Relaxed crystal structures

YIn5N6 (P31m), relaxed in r2SCAN:
{"group": "P31m", "cell": {"a": 6.226, "c": 5.716}, "sites": [["Y", "1a", 0, 0, 0], ["In", "2b", "1/3", "2/3", 0.0022], ["In", "3c", 0.338, 0, 0.5051], ["N", "1a", 0, 0, 0.3999], ["N", "2b", "1/3", "2/3", 0.3834], ["N", "3c", 0.3447, 0, 0.8843]]}

YIn5As6 (Cm), relaxed in r2SCAN:
{"group": "Cm", "cell": {"a": 7.554, "b": 13.139, "c": 7.557, "beta": 109.58}, "sites": [["Y", "2a", 0, 0, 0], ["In", "2a", 0.5086, 0, 0.4984], ["In", "4b", 0.0039, 0.3344, 0.0016], ["In", "4b", 0.0039, 0.1702, 0.499], ["As", "2a", 0.3889, 0, 0.1268], ["As", "2a", 0.8807, 0, 0.6109], ["As", "4b", 0.374, 0.3256, 0.1277], ["As", "4b", 0.3803, 0.1649, 0.6267]]}

YAs (F-43m), relaxed in r2SCAN:
{"group": "F-43m", "cell": {"a": 6.454}, "sites": [["Y", "4a", 0, 0, 0], ["As", "4c", 0.25, 0.25, 0.25]]}

YIn4GaN6 (Pmc21), relaxed in r2SCAN:
{"group": "Pmc2_1", "cell": {"a": 10.761, "b": 6.068, "c": 5.567}, "sites": [["Y", "2a", 0, 0.32, 0], ["In", "4c", 0.348, 0.3273, 0.0001], ["Ga", "2b", 0.5, 0.8392, 0.0001], ["In", "4c", 0.1805, 0.83, 0.003], ["N", "2a", 0, 0.3193, 0.4108], ["N", "4c", 0.3527, 0.328, 0.3921], ["N", "2b", 0.5, 0.865, 0.354], ["N", "4c", 0.1804, 0.8317, 0.3909]]}

Lu5YN6 (C2/m), relaxed in r2SCAN:
{"group": "C2/m", "cell": {"a": 5.835, "b": 10.106, "c": 5.834, "beta": 109.47}, "sites": [["Y", "2a", 0, 0, 0], ["Lu", "2d", 0, 0.5, 0.5], ["Lu", "4g", 0, 0.3334, 0], ["Lu", "4h", 0, 0.1672, 0.5], ["N", "4i", 0.2533, 0, 0.7478], ["N", "8j", 0.2473, 0.3313, 0.748]]}

YMgIn3SnN6 (P21), relaxed in r2SCAN:
{"group": "P2_1", "cell": {"a": 7.114, "b": 5.64, "c": 9.388, "beta": 100.47}, "sites": [["Mg", "2a", 0.7719, 0, 0.1089], ["Sn", "2a", 0.2851, 0.0023, 0.1096], ["Y", "2a", 0.9458, -0.0057, 0.781], ["In", "2a", 0.4453, -0.0015, 0.7836], ["In", "2a", 0.1131, -0.001, 0.4407], ["In", "2a", 0.6082, -0.0016, 0.4402], ["N", "2a", 0.769, 0.3728, 0.0993], ["N", "2a", 0.284, 0.3695, 0.1037], ["N", "2a", 0.9419, 0.4021, 0.7884], ["N", "2a", 0.4489, 0.3854, 0.7832], ["N", "2a", 0.1138, 0.3827, 0.4529], ["N", "2a", 0.6112, 0.3839, 0.4413]]}

YMgIn3SnN6 (P3), relaxed in r2SCAN:
{"group": "P3", "cell": {"a": 6.175, "c": 5.598}, "sites": [["Y", "1a", 0, 0, 0], ["Mg", "1b", "1/3", "2/3", 0.0066], ["Sn", "1c", "2/3", "1/3", 0.003], ["In", "3d", 0.3379, -0.0064, 0.5079], ["N", "1a", 0, 0, 0.4082], ["N", "1b", "1/3", "2/3", 0.378], ["N", "1c", "2/3", "1/3", 0.3778], ["N", "3d", 0.357, 0.0048, 0.8964]]}

Y5Mg4In17Sn4N30 (P3), relaxed in r2SCAN:
{"group": "P3", "cell": {"a": 6.184, "c": 28.108}, "sites": [["Y", "1a", 0, 0, 0], ["Mg", "1b", "1/3", "2/3", 0.002], ["Sn", "1c", "2/3", "1/3", 0.0007], ["In", "3d", 0.3375, -0.0061, 0.1012], ["N", "1a", 0, 0, 0.0812], ["N", "1b", "1/3", "2/3", 0.0759], ["N", "1c", "2/3", "1/3", 0.0753], ["N", "3d", 0.3565, 0.0055, 0.1786], ["Y", "1a", 0, 0, 0.1997], ["Mg", "1b", "1/3", "2/3", 0.2002], ["Sn", "1c", "2/3", "1/3", 0.1997], ["In", "3d", 0.3394, -0.0062, 0.3002], ["N", "1a", 0, 0, 0.2812], ["N", "1b", "1/3", "2/3", 0.2739], ["N", "1c", "2/3", "1/3", 0.2744], ["N", "3d", 0.3552, -0.0033, 0.3775], ["Y", "1a", 0, 0, 0.3965], ["Sn", "1b", "1/3", "2/3", 0.399], ["Mg", "1c", "2/3", "1/3", 0.4002], ["In", "3d", 0.3406, 0.0062, 0.4989], ["N", "1a", 0, 0, 0.4772], ["N", "1b", "1/3", "2/3", 0.4738], ["N", "1c", "2/3", "1/3", 0.4741], ["N", "3d", 0.3423, -0.0008, 0.5762], ["Y", "1a", 0, 0, 0.6013], ["In", "1b", "1/3", "2/3", 0.6002], ["In", "1c", "2/3", "1/3", 0.5999], ["In", "3d", 0.3407, 0.0003, 0.7034], ["N", "1a", 0, 0, 0.6834], ["N", "1b", "1/3", "2/3", 0.6778], ["N", "1c", "2/3", "1/3", 0.6777], ["N", "3d", 0.3525, -0.0044, 0.7808], ["Y", "1a", 0, 0, 0.8013], ["Sn", "1b", "1/3", "2/3", 0.8019], ["Mg", "1c", "2/3", "1/3", 0.8028], ["In", "3d", 0.3442, 0.0059, 0.9023], ["N", "1a", 0, 0, 0.8826], ["N", "1b", "1/3", "2/3", 0.8766], ["N", "1c", "2/3", "1/3", 0.8765], ["N", "3d", 0.3567, 0.0034, 0.9797]]}

YIn5N6 (P3m1), relaxed in r2SCAN:
{"group": "P3m1", "cell": {"a": 3.534, "c": 17.27}, "sites": [["N", "1b", "1/3", "2/3", 0], ["Y", "1a", 0, 0, 0.0512], ["N", "1c", "2/3", "1/3", 0.1567], ["In", "1b", "1/3", "2/3", 0.2085], ["N", "1b", "1/3", "2/3", 0.3323], ["In", "1c", "2/3", "1/3", 0.3751], ["N", "1c", "2/3", "1/3", 0.4991], ["In", "1b", "1/3", "2/3", 0.542], ["N", "1b", "1/3", "2/3", 0.666], ["In", "1c", "2/3", "1/3", 0.7089], ["N", "1c", "2/3", "1/3", 0.8327], ["In", "1b", "1/3", "2/3", 0.8763]]}

Y3Mg2In11Sn2N18 (P3), relaxed in r2SCAN:
{"group": "P3", "cell": {"a": 6.077, "c": 17.069}, "sites": [["N", "1a", 0, 0, 0], ["N", "1b", "1/3", "2/3", -0.0042], ["N", "1c", "2/3", "1/3", 0.0021], ["Y", "3d", 0.6701, 0.0011, 0.0578], ["N", "3d", 0.3275, -0.0011, 0.1557], ["Mg", "1a", 0, 0, 0.2101], ["In", "1b", "1/3", "2/3", 0.2095], ["In", "1c", "2/3", "1/3", 0.2086], ["N", "1a", 0, 0, 0.3312], ["N", "1b", "1/3", "2/3", 0.3348], ["N", "1c", "2/3", "1/3", 0.3336], ["In", "3d", 0.3294, 0.0006, 0.3747], ["N", "3d", 0.344, 0.0051, 0.5026], ["In", "1a", 0, 0, 0.5407], ["Mg", "1b", "1/3", "2/3", 0.5398], ["Sn", "1c", "2/3", "1/3", 0.5393], ["N", "1a", 0, 0, 0.6675], ["N", "1b", "1/3", "2/3", 0.661], ["N", "1c", "2/3", "1/3", 0.6625], ["In", "3d", 0.3326, -0.0075, 0.705], ["N", "3d", 0.3354, -0.0097, 0.8325], ["In", "1a", 0, 0, 0.878], ["Sn", "1b", "1/3", "2/3", 0.8776], ["In", "1c", "2/3", "1/3", 0.8801]]}

Y5Mg4In17Sn4N30 (P3), relaxed in r2SCAN:
{"group": "P3", "cell": {"a": 6.111, "c": 28.308}, "sites": [["N", "1a", 0, 0, 0.0005], ["N", "1b", "1/3", "2/3", 0.0012], ["N", "1c", "2/3", "1/3", -0.003], ["Y", "3d", 0.6677, 0.0002, 0.0344], ["N", "3d", 0.3375, 0.0056, 0.0934], ["In", "1a", 0, 0, 0.1262], ["In", "1b", "1/3", "2/3", 0.1248], ["Mg", "1c", "2/3", "1/3", 0.1255], ["N", "1a", 0, 0, 0.2026], ["N", "1b", "1/3", "2/3", 0.2002], ["N", "1c", "2/3", "1/3", 0.1977], ["In", "3d", 0.3428, 0.005, 0.2246], ["N", "3d", 0.3527, 0.0039, 0.3016], ["Y", "1a", 0, 0, 0.3258], ["Mg", "1b", "1/3", "2/3", 0.3237], ["Sn", "1c", "2/3", "1/3", 0.3231], ["N", "1a", 0, 0, 0.4065], ["N", "1b", "1/3", "2/3", 0.3972], ["N", "1c", "2/3", "1/3", 0.3972], ["In", "3d", 0.3416, -0.0061, 0.425], ["N", "3d", 0.3604, 0.0034, 0.5015], ["Y", "1a", 0, 0, 0.5205], ["Mg", "1b", "1/3", "2/3", 0.525], ["Sn", "1c", "2/3", "1/3", 0.5244], ["N", "1a", 0, 0, 0.6004], ["N", "1b", "1/3", "2/3", 0.5984], ["N", "1c", "2/3", "1/3", 0.5987], ["In", "3d", 0.3317, -0.0065, 0.6241], ["N", "3d", 0.3403, -0.0045, 0.7012], ["In", "1a", 0, 0, 0.7231], ["Sn", "1b", "1/3", "2/3", 0.723], ["Mg", "1c", "2/3", "1/3", 0.7237], ["N", "1a", 0, 0, 0.7997], ["N", "1b", "1/3", "2/3", 0.7972], ["N", "1c", "2/3", "1/3", 0.7968], ["In", "3d", 0.3392, 0.0073, 0.8223], ["N", "3d", 0.3444, 0.0095, 0.8992], ["In", "1a", 0, 0, 0.9267], ["In", "1b", "1/3", "2/3", 0.9275], ["Sn", "1c", "2/3", "1/3", 0.9258]]}

Y3Mg4In7Sn4N18 (P3), relaxed in r2SCAN:
{"group": "P3", "cell": {"a": 6.041, "c": 16.945}, "sites": [["N", "1a", 0, 0, 0.0009], ["N", "1b", "1/3", "2/3", -0.0017], ["N", "1c", "2/3", "1/3", -0.0009], ["Y", "3d", 0.6732, -0.0017, 0.059], ["N", "3d", 0.341, 0.0079, 0.1592], ["Mg", "1a", 0, 0, 0.2121], ["Mg", "1b", "1/3", "2/3", 0.2111], ["Sn", "1c", "2/3", "1/3", 0.208], ["N", "1a", 0, 0, 0.3327], ["N", "1b", "1/3", "2/3", 0.3313], ["N", "1c", "2/3", "1/3", 0.3306], ["In", "3d", 0.3285, -0.0062, 0.3742], ["N", "3d", 0.3446, 0.0045, 0.5031], ["In", "1a", 0, 0, 0.5411], ["Mg", "1b", "1/3", "2/3", 0.5414], ["Sn", "1c", "2/3", "1/3", 0.5404], ["N", "1a", 0, 0, 0.6692], ["N", "1b", "1/3", "2/3", 0.6641], ["N", "1c", "2/3", "1/3", 0.6642], ["In", "3d", 0.333, -0.0058, 0.708], ["N", "3d", 0.3428, 0.001, 0.8369], ["Mg", "1a", 0, 0, 0.8815], ["Sn", "1b", "1/3", "2/3", 0.8799], ["Sn", "1c", "2/3", "1/3", 0.8807]]}

YMgIn3SnN6 (P3), relaxed in r2SCAN:
{"group": "P3", "cell": {"a": 6.063, "c": 16.997}, "sites": [["N", "1a", 0, 0, 0.0005], ["N", "1b", "1/3", "2/3", -0.005], ["N", "1c", "2/3", "1/3", 0.0014], ["Y", "3d", 0.6681, 0.0001, 0.0576], ["N", "3d", 0.3412, 0.0074, 0.1576], ["Mg", "1a", 0, 0, 0.2098], ["Mg", "1b", "1/3", "2/3", 0.2096], ["Sn", "1c", "2/3", "1/3", 0.206], ["N", "1a", 0, 0, 0.3303], ["N", "1b", "1/3", "2/3", 0.3294], ["N", "1c", "2/3", "1/3", 0.3282], ["In", "3d", 0.3285, -0.0059, 0.3712], ["N", "3d", 0.345, 0.0055, 0.4997], ["In", "1a", 0, 0, 0.5372], ["Mg", "1b", "1/3", "2/3", 0.537], ["Sn", "1c", "2/3", "1/3", 0.537], ["N", "1a", 0, 0, 0.6648], ["N", "1b", "1/3", "2/3", 0.659], ["N", "1c", "2/3", "1/3", 0.6608], ["In", "3d", 0.3321, -0.0075, 0.7031], ["N", "3d", 0.3347, -0.0097, 0.8313], ["In", "1a", 0, 0, 0.8777], ["Sn", "1b", "1/3", "2/3", 0.8764], ["In", "1c", "2/3", "1/3", 0.8787]]}

Y4Mg3In14Sn3N24 (P3), relaxed in r2SCAN:
{"group": "P3", "cell": {"a": 6.098, "c": 22.695}, "sites": [["N", "1a", 0, 0, 0.0005], ["N", "1b", "1/3", "2/3", -0.0032], ["N", "1c", "2/3", "1/3", 0.0006], ["Y", "3d", 0.6693, 0.0031, 0.0431], ["N", "3d", 0.3362, 0.0042, 0.1166], ["In", "1a", 0, 0, 0.1581], ["In", "1b", "1/3", "2/3", 0.156], ["Mg", "1c", "2/3", "1/3", 0.1562], ["N", "1a", 0, 0, 0.2538], ["N", "1b", "1/3", "2/3", 0.2497], ["N", "1c", "2/3", "1/3", 0.2461], ["In", "3d", 0.345, 0.0052, 0.2807], ["N", "3d", 0.3564, 0.003, 0.3765], ["Y", "1a", 0, 0, 0.4035], ["Mg", "1b", "1/3", "2/3", 0.4057], ["Sn", "1c", "2/3", "1/3", 0.4045], ["N", "1a", 0, 0, 0.5026], ["N", "1b", "1/3", "2/3", 0.4981], ["N", "1c", "2/3", "1/3", 0.4972], ["In", "3d", 0.3341, -0.0055, 0.5306], ["N", "3d", 0.3461, 0.0062, 0.6267], ["In", "1a", 0, 0, 0.6538], ["Mg", "1b", "1/3", "2/3", 0.6546], ["Sn", "1c", "2/3", "1/3", 0.6547], ["N", "1a", 0, 0, 0.7495], ["N", "1b", "1/3", "2/3", 0.7456], ["N", "1c", "2/3", "1/3", 0.7472], ["In", "3d", 0.3313, -0.0081, 0.7782], ["N", "3d", 0.3343, -0.0104, 0.8741], ["In", "1a", 0, 0, 0.9086], ["Sn", "1b", "1/3", "2/3", 0.9079], ["In", "1c", "2/3", "1/3", 0.9089]]}

Y4Mg3In14Sn3N24 (P3), relaxed in HSEsol:
{"group": "P3", "cell": {"a": 6.04, "c": 22.45}, "sites": [["N", "1a", 0, 0, 0.0004], ["N", "1b", "1/3", "2/3", -0.0032], ["N", "1c", "2/3", "1/3", 0.0005], ["Y", "3d", 0.6692, 0.0031, 0.0431], ["N", "3d", 0.3348, 0.0027, 0.1166], ["In", "1a", 0, 0, 0.1578], ["In", "1b", "1/3", "2/3", 0.1558], ["Mg", "1c", "2/3", "1/3", 0.1562], ["N", "1a", 0, 0, 0.2534], ["N", "1b", "1/3", "2/3", 0.2495], ["N", "1c", "2/3", "1/3", 0.2466], ["In", "3d", 0.3443, 0.0046, 0.2805], ["N", "3d", 0.3565, 0.0039, 0.3763], ["Y", "1a", 0, 0, 0.4035], ["Mg", "1b", "1/3", "2/3", 0.4058], ["Sn", "1c", "2/3", "1/3", 0.4044], ["N", "1a", 0, 0, 0.5027], ["N", "1b", "1/3", "2/3", 0.4987], ["N", "1c", "2/3", "1/3", 0.4972], ["In", "3d", 0.3343, -0.005, 0.5306], ["N", "3d", 0.3458, 0.008, 0.6266], ["In", "1a", 0, 0, 0.6539], ["Mg", "1b", "1/3", "2/3", 0.6544], ["Sn", "1c", "2/3", "1/3", 0.6548], ["N", "1a", 0, 0, 0.7495], ["N", "1b", "1/3", "2/3", 0.7461], ["N", "1c", "2/3", "1/3", 0.7473], ["In", "3d", 0.3313, -0.0078, 0.7782], ["N", "3d", 0.3343, -0.0103, 0.8741], ["In", "1a", 0, 0, 0.9085], ["Sn", "1b", "1/3", "2/3", 0.9077], ["In", "1c", "2/3", "1/3", 0.9088]]}

Y4Mg3In14Sn3N24 (Cm), relaxed in r2SCAN:
{"group": "Cm", "cell": {"a": 12.125, "b": 7.011, "c": 17.058, "beta": 90.02}, "sites": [["N", "2a", 0, 0, -0.004], ["N", "2a", 0.5008, 0, 0.0033], ["N", "4b", 0.2496, 0.2511, 0.003], ["Y", "2a", 0.3332, 0, 0.0581], ["Y", "2a", 0.8335, 0, 0.0587], ["Y", "4b", 0.5832, 0.2505, 0.0587], ["N", "2a", 0.1638, 0, 0.1586], ["N", "2a", 0.6675, 0, 0.158], ["N", "4b", 0.4182, 0.2554, 0.1589], ["Mg", "2a", 0.0006, 0, 0.2115], ["In", "2a", 0.499, 0, 0.2123], ["In", "4b", 0.2507, 0.2477, 0.2123], ["N", "2a", 0.005, 0, 0.3332], ["N", "2a", 0.5047, 0, 0.3362], ["N", "4b", 0.2468, 0.2484, 0.3385], ["Sn", "2a", 0.1663, 0, 0.3756], ["Mg", "2a", 0.6656, 0, 0.3758], ["In", "4b", 0.4194, 0.2486, 0.3759], ["N", "2a", 0.1634, 0, 0.4967], ["N", "2a", 0.6621, 0, 0.499], ["N", "4b", 0.4212, 0.2481, 0.5031], ["Mg", "2a", 0.0013, 0, 0.5408], ["Sn", "2a", 0.5005, 0, 0.5392], ["In", "4b", 0.2496, 0.2493, 0.5396], ["N", "2a", 0.0013, 0, 0.6621], ["N", "2a", 0.5, 0, 0.6622], ["N", "4b", 0.2503, 0.2486, 0.666], ["In", "2a", 0.1648, 0, 0.7071], ["In", "2a", 0.6679, 0, 0.7076], ["In", "4b", 0.4181, 0.2552, 0.7055], ["N", "2a", 0.1628, 0, 0.8345], ["N", "2a", 0.6665, 0, 0.8325], ["N", "4b", 0.4194, 0.256, 0.8333], ["Sn", "2a", 0.0003, 0, 0.8773], ["In", "2a", 0.5016, 0, 0.8805], ["In", "4b", 0.2495, 0.2525, 0.8801]]}

Y4Mg3In14Sn3N24 (P3), relaxed in r2SCAN:
{"group": "P3", "cell": {"a": 6.045, "c": 22.809}, "sites": [["N", "1a", 0, 0, 0.002], ["N", "1b", "1/3", "2/3", -0.0011], ["N", "1c", "2/3", "1/3", -0.0007], ["Y", "3d", 0.6686, -0.0001, 0.0501], ["N", "3d", 0.3326, -0.0001, 0.1161], ["Y", "1a", 0, 0, 0.1695], ["Mg", "1b", "1/3", "2/3", 0.1587], ["Mg", "1c", "2/3", "1/3", 0.1587], ["N", "3d", 0.6716, 0, 0.241], ["In", "3d", 0.3411, -0.0001, 0.2783], ["N", "3d", 0.3341, -0.0002, 0.3737], ["In", "1a", 0, 0, 0.4049], ["In", "1b", "1/3", "2/3", 0.4058], ["In", "1c", "2/3", "1/3", 0.4056], ["N", "1a", 0, 0, 0.5008], ["N", "1b", "1/3", "2/3", 0.5009], ["N", "1c", "2/3", "1/3", 0.5006], ["In", "3d", 0.3338, 0, 0.5323], ["N", "3d", 0.3433, 0.0039, 0.628], ["In", "1a", 0, 0, 0.657], ["Mg", "1b", "1/3", "2/3", 0.6565], ["Sn", "1c", "2/3", "1/3", 0.6554], ["N", "1a", 0, 0, 0.7523], ["N", "1b", "1/3", "2/3", 0.7475], ["N", "1c", "2/3", "1/3", 0.7474], ["In", "3d", 0.3343, -0.0058, 0.7803], ["N", "3d", 0.3486, 0.0011, 0.876], ["In", "1a", 0, 0, 0.9134], ["Sn", "1b", "1/3", "2/3", 0.9129], ["Sn", "1c", "2/3", "1/3", 0.9132]]}

Y5Mg2In15Sn2N24 (P3), relaxed in r2SCAN:
{"group": "P3", "cell": {"a": 6.065, "c": 22.907}, "sites": [["N", "1a", 0, 0, 0.0018], ["N", "1b", "1/3", "2/3", 0.002], ["N", "1c", "2/3", "1/3", -0.0019], ["Y", "3d", 0.6668, -0.0013, 0.045], ["N", "3d", 0.334, 0.0008, 0.1186], ["Y", "1a", 0, 0, 0.1676], ["Y", "1b", "1/3", "2/3", 0.1676], ["Mg", "1c", "2/3", "1/3", 0.1546], ["N", "3d", 0.6666, -0.0071, 0.2432], ["In", "3d", 0.3409, 0.0078, 0.2815], ["N", "3d", 0.3342, 0.0013, 0.3757], ["In", "1a", 0, 0, 0.408], ["In", "1b", "1/3", "2/3", 0.4075], ["In", "1c", "2/3", "1/3", 0.4086], ["N", "1a", 0, 0, 0.5025], ["N", "1b", "1/3", "2/3", 0.5017], ["N", "1c", "2/3", "1/3", 0.5023], ["In", "3d", 0.3339, -0.0006, 0.5344], ["N", "3d", 0.3437, 0.004, 0.6288], ["In", "1a", 0, 0, 0.6585], ["Mg", "1b", "1/3", "2/3", 0.6587], ["Sn", "1c", "2/3", "1/3", 0.657], ["N", "1a", 0, 0, 0.7521], ["N", "1b", "1/3", "2/3", 0.7489], ["N", "1c", "2/3", "1/3", 0.7477], ["In", "3d", 0.3337, -0.005, 0.7818], ["N", "3d", 0.3455, 0.0119, 0.8758], ["In", "1a", 0, 0, 0.9115], ["In", "1b", "1/3", "2/3", 0.9118], ["Sn", "1c", "2/3", "1/3", 0.9107]]}
